Relaxed structures: amorphous Si73Al27 oxynitride with 21% N

A learned potential made each cell by melting and quenching, and DFT then relaxed it at 0 K.

A cell of the glass, with its volume free (Al10N14O50Si28), relaxed in r2SCAN+rVV10:
102
Lattice="10.8774 0 0 0 10.8774 0 0 0 10.8774" pbc="T T T"
O 9.038 0.913 0.278
Si 7.917 2.146 0.469
O 0.282 4.11 0.474
Si 1.739 4.673 0.55
Al 6.116 5.822 0.625
O 4.326 6.504 0.59
O 9.381 6.076 0.799
Al 0.008 0.756 0.872
O 5.454 4.543 1.768
O 0.838 10.6 1.932
N 2.282 5.246 2.046
N 6.987 6.632 1.981
Si 8.682 6.726 2.048
O 7.554 2.379 2.107
Al 4.056 5.567 2.12
O 9.051 8.304 2.132
O 10.348 2.07 2.176
O 4.777 2.292 2.831
Al 6.142 3.311 2.9
O 2.374 8.733 2.873
O 8.511 10.722 2.887
Al 8.825 1.466 2.981
O 3.255 0.23 3.11
Si 1.878 10.242 3.051
O 4.62 6.875 3.231
Si 8.325 9.202 3.277
Si 6.272 7.22 3.405
O 9.004 6.047 3.541
Si 10.802 2.882 3.592
Si 1.828 5.212 3.706
N 6.715 8.806 3.666
Si 4.409 1.103 3.832
O 1.361 2.201 3.903
N 0.239 4.553 4.021
Al 3.328 7.879 3.98
O 3.022 4.182 4.264
O 5.764 0.473 4.381
N 9.401 2.399 4.418
O 0.996 10.455 4.462
N 6.794 3.801 4.618
N 2.175 6.587 4.597
O 9.134 8.867 4.627
Si 9.902 5.551 4.787
Si 2.508 2.801 4.894
O 6.552 6.48 4.865
O 4.3 9.103 4.959
Al 6.062 9.815 5.08
O 3.654 1.744 5.167
Si 8.154 3.01 5.332
Si 6.823 5.149 5.702
N 10.545 6.866 5.694
N 8.795 4.626 6.027
Si 1.386 7 6.027
Si 9.534 8.221 6.016
Si 0.843 9.976 5.96
O 7.66 1.849 6.316
O 1.734 3.141 6.288
N 1.902 8.681 6.267
Si 3.583 9.018 6.473
O 4.192 7.508 6.708
O 10.347 9.506 6.651
N 7.035 10.01 6.719
O 1.178 0.554 6.886
O 8.389 7.729 7.036
Si 0.944 2.212 7.293
N 6.012 5.39 7.251
N 3.835 10.427 7.285
Si 7.402 0.669 7.411
O 1.63 6.126 7.358
O 10.378 2.813 7.565
Si 9.376 4.194 7.754
Si 5.119 6.813 7.811
Si 7.425 8.779 7.878
Si 2.568 0.208 8.013
O 6.055 1.069 8.26
O 7.889 3.737 8.26
O 6.136 7.922 8.34
O 8.685 0.698 8.414
O 2.148 1.899 8.489
Si 6.518 4.508 8.672
Al 0.651 6.263 8.78
N 10.107 5.158 8.885
O 4.037 6.606 9.014
O 5.389 3.423 9.113
O 0.363 7.935 9.113
O 1.816 10.28 9.127
O 8.113 9.194 9.278
Si 5.497 1.858 9.514
Al 9.083 10.53 9.751
O 6.658 5.525 9.913
Si 1.057 9.105 9.929
O 3.995 1.373 9.998
Si 2.567 2.13 10.21
O 1.882 5.925 10.271
Si 3.212 6.974 10.337
O 10.678 10.065 10.499
Al 9.689 4.736 10.649
O 2.433 8.378 10.614
O 2.819 3.631 10.721
O 6.512 1.646 10.753
O 8.465 3.525 10.84
O 1.301 1.515 10.871

A cell of the glass, with its volume free (Al10N12O49Si26), relaxed in r2SCAN+rVV10:
97
Lattice="10.5973 0 0 0 10.5973 0 0 0 10.5973" pbc="T T T"
N 7.998 1.789 0.045
Si 3.048 6.61 0.046
O 0.478 4.745 0.17
O 4.124 5.387 0.169
O 3.697 0.268 0.351
O 6.383 6.742 0.544
Si 9.419 8.261 0.53
Si 2.883 9.463 0.49
Al 9.345 0.696 0.566
N 6.62 4.329 0.57
Si 7.526 3.044 1.068
Si 5.465 5.434 1.065
Al 6.413 8.451 1.116
N 2.018 6.505 1.45
O 0.102 8.385 1.541
N 8.151 8.889 1.53
O 8.91 3.594 1.745
Si 1.057 5.064 1.658
O 1.876 3.673 1.968
N 2.567 9.231 2.107
Si 1.482 7.941 2.334
O 9.346 0.505 2.364
O 6.915 2.277 2.479
O 4.376 3.029 2.541
O 5.487 8.646 2.52
O 5.011 5.753 2.583
N 10.569 5.319 2.962
Al 4.191 9.637 2.97
Si 8.455 9.708 2.993
O 4.847 0.604 3.121
Si 2.879 3.252 3.133
Si 9.145 4.42 3.137
Si 5.444 2.033 3.269
Al 8.365 1.63 3.483
O 7.938 5.42 3.587
O 7.59 0.126 3.945
O 2.373 1.885 3.918
Si 4.22 5.786 3.978
N 1.358 7.633 4.033
O 3.057 4.629 4.064
O 9.037 8.661 4.107
N 9.137 3.099 4.258
O 3.883 7.285 4.493
Al 0.386 6.147 4.554
O 3.238 9.801 4.585
O 5.763 2.51 4.766
Si 2.418 0.639 4.994
Al 7.135 5.743 5.047
Si 2.616 8.231 5.003
O 5.369 5.327 5.058
O 0.992 10.495 5.292
O 0.461 4.435 5.639
Si 8.949 8.141 5.641
O 9.819 6.787 5.701
Si 9.85 3.18 5.768
O 7.365 7.336 5.896
Al 5.559 3.716 5.966
O 10.05 1.626 6.175
O 2.983 1.298 6.336
O 7.116 4.521 6.357
Si 10.535 0.121 6.519
O 2.405 5.747 6.63
O 2.54 8.323 6.596
N 9.359 9.447 6.739
O 4.313 3.441 7.087
O 9.254 3.796 7.117
Si 1.208 4.809 7.135
Si 3.069 2.499 7.443
O 1.686 3.336 7.572
Al 3.037 7.033 7.645
Al 6.643 7.159 7.586
Si 7.902 4.248 7.9
O 0.639 0.206 7.977
O 4.925 7.517 8.062
O 7.06 2.911 8.245
O 0.241 5.535 8.219
O 7.807 0.405 8.312
O 7.638 8.293 8.321
Si 8.564 9.567 8.337
O 7.069 5.682 8.449
O 4.273 9.996 8.547
O 3.158 1.786 8.879
Si 7.154 1.603 9.197
O 2.422 6.512 9.167
Si 4.878 8.692 9.32
O 8.8 4.466 9.415
Si 4.201 0.745 9.483
Si 0.51 10.435 9.543
O 5.624 1.41 9.609
Si 10.126 5.453 9.682
N 9.561 9.586 9.83
O 1.69 9.452 9.981
O 6.157 9.194 10.138
Al 7.611 5.718 10.243
N 9.212 6.733 10.392
O 0.322 1.075 10.54
N 3.841 8.136 10.553

A cell of the glass, with its volume free (Al10N14O50Si28), relaxed in r2SCAN+rVV10:
102
Lattice="10.7764 0 0 0 10.7764 0 0 0 10.7764" pbc="T T T"
Al 5.811 2.75 0.211
N 0.969 7.825 0.152
O 7.362 1.98 0.421
Si 0.448 3.763 0.488
Si 7.678 0.457 0.645
Si 5.766 8.926 0.618
N 9.277 6.391 0.667
O 6.738 7.66 0.729
Si 0.129 6.672 1.141
O 6.479 10.28 1.17
N 1.151 5.24 1.251
Si 2.819 5.557 1.368
O 4.449 8.617 1.503
Al 10.604 1.064 1.629
O 10.526 2.824 1.578
O 4.886 2.94 1.684
Al 7.826 6.769 1.827
O 0.28 9.835 1.767
O 8.792 0.554 1.961
O 3.208 0.058 2.423
N 3.981 5.346 2.517
N 7.066 5.24 2.646
O 0.024 7.35 2.605
Si 3.699 9.335 2.708
Si 0.783 8.731 2.82
O 2.367 8.412 2.896
Si 4.214 3.596 2.971
O 0.653 0.911 3.349
O 8.067 7.714 3.31
Al 2.391 1.15 3.42
O 7.885 2.632 3.394
Si 5.555 5.53 3.417
Si 8.118 1.055 3.468
N 2.812 2.887 3.518
O 6.695 0.324 3.602
Si 8.008 4.231 3.686
O 9.525 4.709 3.745
O 4.655 9.372 3.995
N 5.194 4.083 4.276
O 5.777 6.827 4.381
O 0.473 9.124 4.423
O 9.101 0.547 4.618
Si 5.933 10.116 4.631
Si 7.248 7.553 4.682
Al 10.754 0.192 4.823
O 0.578 6.326 5
Si 2.311 2.934 5.129
Al 10.575 4.793 5.094
O 2.401 1.209 5.343
O 0.796 3.386 5.28
O 6.929 9.033 5.27
O 7.583 4.303 5.371
Si 0.918 7.77 5.465
O 5.346 0.285 5.768
O 2.51 7.845 5.768
Al 5.898 3.829 5.897
O 7.996 6.796 5.931
O 3.275 3.437 6.346
O 0.428 0.132 6.561
O 9.624 4.83 6.716
O 0.024 8.243 6.721
Si 8.02 5.407 6.785
O 5.835 2.507 6.961
Al 2.358 0.654 7.085
Si 5.633 0.971 7.181
O 6.353 5.007 7.217
Si 3.073 8.322 7.218
O 4.687 8.453 7.252
O 2.38 9.739 7.445
Si 10.662 9.658 7.486
O 1.415 4.654 7.597
O 9.147 10.041 7.72
Si 2.579 3.595 7.852
O 6.85 0.378 8.038
O 4.237 0.535 7.957
Al 10.644 4.742 8.184
N 2.017 2.027 8.306
O 7.154 8.564 8.428
N 2.543 7.25 8.505
Si 5.572 8.244 8.619
Si 7.835 10.031 8.621
O 3.633 4.523 8.702
N 8.079 5.659 8.685
Si 6.414 5.289 8.913
O 10.555 6.508 8.874
N 5.295 6.608 9.023
O 0.468 9.161 8.97
Si 3.675 6.086 9.186
Si 1.011 7.545 9.27
Si 4.305 0.157 9.612
N 5.076 9.379 9.83
Si 1.673 1.519 9.943
N 10.227 4.24 9.913
Si 9.272 5.681 9.925
O 6.08 4.169 9.982
O 2.735 0.165 10.112
O 8.283 10.396 10.147
O 4.992 1.441 10.193
N 0.352 0.723 10.639
O 1.827 2.978 10.733
O 3.356 6.083 10.767
Al 0.705 9.72 10.775

A cell of the glass, with its volume free (Al9N13O48Si27), relaxed in r2SCAN+rVV10:
97
Lattice="10.737 0 0 0 10.737 0 0 0 10.737" pbc="T T T"
Si 1.326 8.903 0.012
O 10.194 4.857 0.064
O 3.282 5.081 0.054
O 5.825 5.678 0.066
Si 5.499 7.274 0.183
Si 6.401 2.737 0.594
O 7.89 3.337 0.575
O 2.972 0.745 0.731
Si 2.669 6.482 0.761
O 4.01 7.419 0.81
O 6.633 8.111 0.917
N 8.16 10.392 0.971
Si 9.878 10.237 1.295
Si 0.406 2.286 1.543
O 1.924 9.138 1.502
Al 3.514 2.03 1.838
O 0.326 0.656 1.941
N 5.367 2.612 1.937
O 1.908 2.776 1.868
Si 6.978 9.38 1.891
O 2.147 6.181 2.243
O 9.942 2.955 2.413
O 5.519 9.942 2.367
Al 1.948 10.546 2.517
O 10.185 6.679 2.626
O 10.078 9.28 2.559
O 3.52 0.704 3.077
O 7.744 8.888 3.145
Si 0.893 6.42 3.254
Al 9.081 7.782 3.417
Si 5.909 2.506 3.619
Si 9.031 2.487 3.705
O 7.469 3.036 3.71
Si 4.818 10.601 3.688
O 9.146 0.915 3.895
O 0.906 5.087 4.132
Al 10.25 10.323 4.103
O 5.907 0.969 4.166
N 1.329 10.466 4.216
O 1.231 7.557 4.365
O 4.773 3.22 4.528
N 7.983 6.911 4.669
O 1.919 2.843 4.755
O 9.823 3.384 4.81
Si 0.646 3.787 4.953
N 4.088 9.671 4.956
N 9.69 8.894 5.146
Si 2.399 10.141 5.445
Al 3.384 3.332 5.526
Al 7.511 5.577 5.695
Si 0.469 8.146 5.684
Si 8.094 8.271 5.681
O 6.658 9.096 5.717
Si 5.101 8.897 6.125
O 3.233 5.076 6.243
O 5.922 5.096 6.178
O 1.651 9.032 6.402
O 2.696 0.659 6.452
O 4.636 7.352 6.464
O 0.552 4.042 6.598
O 8.981 2.072 6.653
Si 4.646 5.782 6.82
O 0.101 7 6.757
N 8.752 5.276 6.895
Al 9.55 3.713 7.067
O 2.839 2.967 7.338
O 8.339 7.893 7.263
Al 1.973 4.553 7.506
Si 9.403 6.667 7.514
O 4.919 9.608 7.591
Si 2.477 1.411 7.846
O 6.65 1.815 7.876
Si 8.268 1.938 8.076
O 4.457 5.28 8.411
O 0.995 1.13 8.509
N 8.902 3.357 8.798
O 1.268 5.124 8.916
N 3.711 1.154 8.958
Al 5.38 1.822 8.991
Si 5.545 9.214 9.01
N 8.934 0.692 9.085
O 9.815 6.731 9.087
O 7.047 9.729 9.187
O 5.461 7.647 9.325
Si 10.563 0.817 9.64
O 2.368 9.555 9.659
Si 0.265 5.967 9.873
Si 4.673 4.894 9.973
Si 7.743 0.097 10.11
O 5.322 3.344 10.064
Si 3.409 10.704 10.13
O 4.823 9.933 10.281
O 6.494 1.291 10.423
Si 9.342 3.505 10.382
N 10.706 10.006 10.535
N 1.312 7.152 10.615
N 10.485 2.196 10.718

A cell of the glass, with its volume free (Al11N13O51Si27), relaxed in r2SCAN+rVV10:
102
Lattice="11.064 0 0 0 11.064 0 0 0 11.064" pbc="T T T"
Al 4.537 1.52 0.117
Si 1.371 1.936 0.1
O 7.569 6.803 0.486
Al 2.929 3.947 0.729
O 9.115 4.632 0.69
Al 6.636 8.205 0.741
N 0.001 1.634 0.824
Si 10.159 0.279 0.902
O 2.866 1.653 0.893
Si 4.767 6.051 1.031
O 3.27 5.591 1.217
O 10.971 9.962 1.247
O 6.865 9.772 1.324
Si 1.517 9.699 1.357
O 4.97 7.655 1.476
O 5.051 0.575 1.621
O 10.865 6.151 1.849
O 1.792 8.21 1.924
O 5.899 5.338 1.997
O 9.046 0.453 2.138
O 1.824 3.629 2.092
Si 9.73 5.088 2.127
Si 6.031 10.561 2.437
Al 3.399 0.8 2.477
O 2.202 10.674 2.469
Al 0.955 7.005 2.743
O 8.519 5.774 2.939
O 10.186 3.93 3.196
Si 6.963 5.888 3.167
Si 5.067 7.925 3.185
O 4.949 9.537 3.216
O 6.668 7.516 3.273
Si 2.135 4.135 3.563
O 6.989 11.05 3.613
Si 9.495 0.322 3.673
O 4.25 1.45 3.823
O 3.699 4.076 3.759
O 10.195 9.939 3.834
O 10.636 1.446 3.928
O 1.544 5.682 3.86
N 4.225 6.815 4.105
Si 10.739 2.979 4.344
O 0.268 7.716 4.388
O 6.551 5.078 4.488
Al 4.854 4.948 4.61
N 1.299 3.235 4.79
Si 0.046 9.247 4.943
O 8.789 0.557 5.234
O 1.45 9.934 5.34
Al 7.117 10.916 5.337
Si 4.514 1.517 5.403
Al 0.867 6.348 5.4
Si 3.701 7.005 5.68
O 9.833 3.023 5.832
O 4.757 3.112 5.942
O 5.764 0.69 5.965
N 3.019 1.105 6.056
Si 1.845 2.358 6.19
O 10.813 5.398 6.223
O 2.194 7.083 6.215
N 7.396 9.294 6.236
O 4.202 5.458 6.274
N 4.514 8.337 6.326
O 10.251 9.345 6.321
Si 1.876 10.993 6.527
Al 9.893 1.278 6.569
N 0.661 1.176 6.737
Si 9.975 4.29 7.004
Si 6.115 8.499 6.964
Si 8.878 8.885 7.032
O 8.954 7.281 7.075
Si 4.05 3.989 7.157
O 8.444 4.803 7.302
N 2.468 3.448 7.426
Si 3.719 8.986 7.705
N 2.485 10.076 7.868
O 9.013 0.934 8
Si 8.09 6.268 7.977
N 6.481 7.11 8.019
O 5.337 9.68 8.026
O 10.779 3.6 8.22
O 5.039 4.163 8.415
O 8.887 9.451 8.549
Al 1.294 3.06 8.809
O 3.839 7.801 8.835
Si 8.653 10.951 9.166
Si 5.313 7.278 9.339
O 8.754 6.143 9.444
O 7.058 11.056 9.508
O 1.651 1.347 9.575
Si 5.664 10.309 9.553
Al 2.602 10.862 9.586
N 4.394 0.204 9.935
Si 5.451 4.332 10
O 7.073 4.346 10.193
O 5.878 8.675 10.197
N 5.122 6.009 10.407
O 1.662 3.52 10.542
O 9.36 11.06 10.574
Si 8.123 5.472 10.786
O 2.107 9.934 10.936
N 4.581 3.337 11.021
